Relaxed structures: Fm-3m BaS(100) on Fm-3m RbI(100)

5 cells of BaS(100) on 4 of RbI(100), with [031] along [011]; the film is strained by +2.4% and +2.4% in the plane and −0.7% along its normal. The learned potential PET-MAD placed the film on the substrate, for up to three pairs of terminations. DFT then relaxed up to 6 Å on each side of the interface, with the rest of the substrate held and the rest of the film rigid, and the same atoms of each slab alone.

The interface (30 Ba, 20 I, 20 Rb and 30 S atoms), relaxed in r2SCAN+rVV10:
100
Lattice="10.3452 0 0 0 10.3452 0 0 0 48" pbc="T T F"
Rb 0.001 0.005 7.011
Rb 5.174 0.005 7.011
I 2.586 2.59 6.987
I 7.758 2.59 6.987
Rb 0.001 5.177 7.011
Rb 5.174 5.177 7.011
I 2.586 7.763 6.987
I 7.758 7.763 6.987
Rb 2.597 2.596 10.65
Rb 7.77 2.596 10.65
Rb 2.597 7.769 10.65
Rb 7.77 7.769 10.65
I 5.168 0.002 10.658
I 10.34 0.002 10.658
I 5.168 5.175 10.658
I 10.34 5.175 10.658
Rb 0 0 14.315
Rb 5.173 0 14.315
I 2.586 2.586 14.315
I 7.759 2.586 14.315
Rb 0 5.173 14.315
Rb 5.173 5.173 14.315
I 2.586 7.759 14.315
I 7.759 7.759 14.315
I 10.33 10.323 17.909
Rb 2.59 2.578 17.983
Rb 7.727 2.578 17.981
I 5.158 5.15 17.971
I 10.323 5.147 17.998
Rb 2.581 7.713 17.983
Rb 7.723 7.726 17.981
I 5.153 10.322 18.004
Rb 0.004 10.322 21.437
I 2.677 2.49 21.614
I 7.795 2.625 21.613
I 2.505 7.595 21.61
I 7.646 7.779 21.612
Rb 5.16 5.116 21.719
Rb 10.292 5.144 21.705
Rb 5.156 10.287 21.719
S 5.131 5.029 25.138
S 7.151 0.793 25.234
Ba 3.992 1.961 25.216
S 0.898 2.976 25.246
Ba 8.2 3.886 25.21
Ba 2.068 6.151 25.213
S 9.361 7.03 25.236
Ba 6.257 8.094 25.211
S 3.101 9.255 25.248
Ba 10.298 10.181 25.364
S 4.076 1.946 28.339
S 8.207 3.966 28.339
Ba 5.132 5.023 28.339
S 2.053 6.075 28.334
S 6.186 8.101 28.336
Ba 7.164 0.874 28.357
Ba 0.98 2.983 28.359
Ba 9.277 7.053 28.356
Ba 3.094 9.171 28.36
S 10.299 10.19 28.372
S 7.199 0.883 31.532
Ba 4.095 1.918 31.532
S 0.992 2.952 31.532
Ba 8.233 3.987 31.532
S 5.13 5.021 31.532
Ba 2.026 6.056 31.532
S 9.268 7.09 31.532
Ba 6.164 8.125 31.532
S 3.061 9.159 31.532
Ba 10.302 10.194 31.532
Ba 7.199 0.883 34.705
S 4.095 1.918 34.705
Ba 0.992 2.952 34.705
S 8.233 3.987 34.705
Ba 5.13 5.021 34.705
S 2.026 6.056 34.705
Ba 9.268 7.09 34.705
S 6.164 8.125 34.705
Ba 3.061 9.159 34.705
S 10.302 10.194 34.705
S 7.198 0.882 37.895
Ba 4.099 1.917 37.891
S 0.99 2.951 37.895
Ba 8.238 3.986 37.891
S 5.129 5.02 37.895
Ba 2.03 6.055 37.891
S 9.267 7.089 37.895
Ba 6.168 8.124 37.891
S 3.06 9.158 37.895
Ba 10.307 10.193 37.891
Ba 7.2 0.874 40.989
S 4.097 1.91 40.998
Ba 0.993 2.943 40.989
S 8.235 3.979 40.998
Ba 5.131 5.012 40.989
S 2.028 6.048 40.998
Ba 9.269 7.081 40.989
S 6.166 8.118 40.998
Ba 3.062 9.15 40.989
S 10.304 10.187 40.998

The strained slab of Fm-3m BaS(100) alone (30 Ba and 30 S atoms), relaxed in r2SCAN+rVV10:
60
Lattice="10.3452 0 0 0 10.3452 0 0 0 28.8" pbc="T T F"
S 7.201 0.879 6.519
Ba 4.099 1.91 6.522
S 0.996 2.95 6.517
Ba 8.239 3.986 6.523
S 5.132 5.018 6.521
Ba 2.029 6.047 6.523
S 9.27 7.082 6.52
Ba 6.165 8.119 6.523
S 3.062 9.155 6.519
Ba 10.306 10.185 6.523
Ba 7.201 0.883 9.628
S 4.095 1.919 9.622
Ba 0.994 2.953 9.628
S 8.234 3.991 9.624
Ba 5.133 5.021 9.628
S 2.026 6.057 9.624
Ba 9.271 7.092 9.631
S 6.165 8.128 9.622
Ba 3.063 9.16 9.629
S 10.302 10.196 9.623
S 7.2 0.888 12.817
Ba 4.096 1.922 12.817
S 0.992 2.957 12.817
Ba 8.234 3.991 12.817
S 5.131 5.026 12.817
Ba 2.027 6.06 12.817
S 9.269 7.095 12.817
Ba 6.165 8.129 12.817
S 3.062 9.164 12.817
Ba 10.303 10.198 12.817
Ba 7.2 0.888 15.99
S 4.096 1.922 15.99
Ba 0.992 2.957 15.99
S 8.234 3.991 15.99
Ba 5.131 5.026 15.99
S 2.027 6.06 15.99
Ba 9.269 7.095 15.99
S 6.165 8.129 15.99
Ba 3.062 9.164 15.99
S 10.303 10.198 15.99
S 7.198 0.886 19.18
Ba 4.1 1.922 19.175
S 0.991 2.956 19.18
Ba 8.238 3.991 19.175
S 5.13 5.025 19.18
Ba 2.031 6.06 19.175
S 9.268 7.094 19.18
Ba 6.169 8.129 19.175
S 3.06 9.163 19.18
Ba 10.307 10.198 19.175
Ba 7.201 0.879 22.275
S 4.098 1.915 22.284
Ba 0.994 2.948 22.275
S 8.236 3.984 22.284
Ba 5.132 5.017 22.275
S 2.029 6.053 22.284
Ba 9.27 7.086 22.275
S 6.167 8.122 22.284
Ba 3.063 9.155 22.275
S 10.305 10.191 22.284
